Relaxed structures: Fm-3m AgCl(100) on F-43m BeTe(110)

3 cells of AgCl(100) on 2 of BeTe(110), with [011] along [1-10]; the film is strained by +2.6% and −3.3% in the plane and +0.5% along its normal. The learned potential PET-MAD placed the film on the substrate, for up to three pairs of terminations. DFT then relaxed up to 6 Å on each side of the interface, with the rest of the substrate held and the rest of the film rigid, and the same atoms of each slab alone.

The interface (24 Ag, 20 Be, 24 Cl and 20 Te atoms), relaxed in r2SCAN+rVV10:
88
Lattice="3.9915 0 0 0 11.2897 0 0 0 53.76" pbc="T T F"
Te 0.005 1.301 6.723
Te 0.005 6.946 6.723
Be 2.001 2.413 7.364
Be 2.001 8.058 7.364
Be 0.002 0.013 8.805
Be 0.002 5.658 8.805
Te 1.998 4.237 8.887
Te 1.998 9.882 8.887
Te 0.002 1.399 10.852
Be 1.998 2.812 10.878
Te 0.002 7.044 10.852
Be 1.998 8.457 10.878
Be 0 0 12.848
Te 1.996 4.234 12.848
Be 0 5.645 12.848
Te 1.996 9.879 12.848
Te 0 1.411 14.844
Be 1.996 2.822 14.844
Te 0 7.056 14.844
Be 1.996 8.467 14.844
Be 0 0 16.84
Te 1.996 4.234 16.84
Be 0 5.645 16.84
Te 1.996 9.879 16.84
Te 0 1.411 18.835
Be 1.996 2.822 18.835
Te 0 7.056 18.835
Be 1.996 8.467 18.835
Te 1.994 4.259 20.821
Te 1.995 9.872 20.811
Be 3.99 11.279 20.82
Be 3.99 5.674 20.867
Te 3.989 1.427 22.787
Be 1.994 2.812 22.777
Be 1.993 8.488 22.812
Te 3.989 7.081 22.9
Te 1.997 4.208 24.745
Be 3.985 0.065 24.799
Te 1.99 9.958 24.751
Be 0 5.578 24.881
Cl 3.976 1.195 26.558
Ag 1.996 8.075 26.683
Cl 3.989 6.301 26.79
Ag 1.948 3.259 27.225
Ag 1.992 11.027 27.741
Cl 0.005 9.336 28.25
Cl 1.81 3.55 29.714
Ag 3.938 5.45 30.014
Ag 3.93 1.768 30.284
Cl 1.994 7.07 30.425
Cl 1.997 0.076 30.471
Ag 3.958 9.08 30.667
Cl 3.985 1.726 33.143
Ag 1.989 3.607 33.143
Cl 3.985 5.489 33.143
Ag 1.989 7.37 33.143
Cl 3.985 9.252 33.143
Ag 1.989 11.134 33.143
Ag 3.985 1.726 35.907
Cl 1.989 3.607 35.907
Ag 3.985 5.489 35.907
Cl 1.989 7.37 35.907
Ag 3.985 9.252 35.907
Cl 1.989 11.134 35.907
Cl 3.985 1.726 38.672
Ag 1.989 3.607 38.672
Cl 3.985 5.489 38.672
Ag 1.989 7.37 38.672
Cl 3.985 9.252 38.672
Ag 1.989 11.134 38.672
Ag 3.985 1.726 41.436
Cl 1.989 3.607 41.436
Ag 3.985 5.489 41.436
Cl 1.989 7.37 41.436
Ag 3.985 9.252 41.436
Cl 1.989 11.134 41.436
Cl 0.014 1.742 44.163
Cl 0.014 5.505 44.163
Cl 0.014 9.268 44.163
Ag 2.009 3.619 44.293
Ag 2.009 7.382 44.293
Ag 2.009 11.145 44.293
Ag 3.99 1.737 46.867
Ag 3.99 5.5 46.867
Ag 3.99 9.264 46.867
Cl 1.995 3.624 47.08
Cl 1.995 7.387 47.08
Cl 1.995 11.15 47.08

The strained slab of Fm-3m AgCl(100) alone (24 Ag and 24 Cl atoms), relaxed in r2SCAN+rVV10:
48
Lattice="3.9915 0 0 0 11.2897 0 0 0 33.6" pbc="T T F"
Cl 0.853 1.907 7.002
Cl 0.853 9.51 7.005
Cl 0.248 5.713 7.145
Ag 2.682 3.706 7.347
Ag 2.642 7.683 7.325
Ag 2.902 0.061 7.459
Ag 3.985 1.947 9.748
Ag 3.987 9.46 9.737
Ag 0.027 5.707 9.913
Cl 1.994 0.061 9.986
Cl 2.006 3.798 9.981
Cl 2.015 7.614 9.981
Ag 2.011 0.047 12.693
Cl 0.015 1.928 12.693
Ag 2.011 3.81 12.693
Cl 0.015 5.691 12.693
Ag 2.011 7.573 12.693
Cl 0.015 9.455 12.693
Cl 2.011 0.047 15.457
Ag 0.015 1.928 15.457
Cl 2.011 3.81 15.457
Ag 0.015 5.691 15.457
Cl 2.011 7.573 15.457
Ag 0.015 9.455 15.457
Ag 2.011 0.047 18.221
Cl 0.015 1.928 18.221
Ag 2.011 3.81 18.221
Cl 0.015 5.691 18.221
Ag 2.011 7.573 18.221
Cl 0.015 9.455 18.221
Cl 2.011 0.047 20.986
Ag 0.015 1.928 20.986
Cl 2.011 3.81 20.986
Ag 0.015 5.691 20.986
Cl 2.011 7.573 20.986
Ag 0.015 9.455 20.986
Cl 0.035 1.944 23.713
Cl 0.035 5.708 23.713
Cl 0.035 9.471 23.713
Ag 2.031 0.058 23.843
Ag 2.031 3.822 23.843
Ag 2.031 7.585 23.843
Ag 0.02 1.94 26.416
Ag 0.02 5.703 26.416
Ag 0.02 9.466 26.416
Cl 2.016 0.063 26.629
Cl 2.016 3.827 26.629
Cl 2.016 7.59 26.629
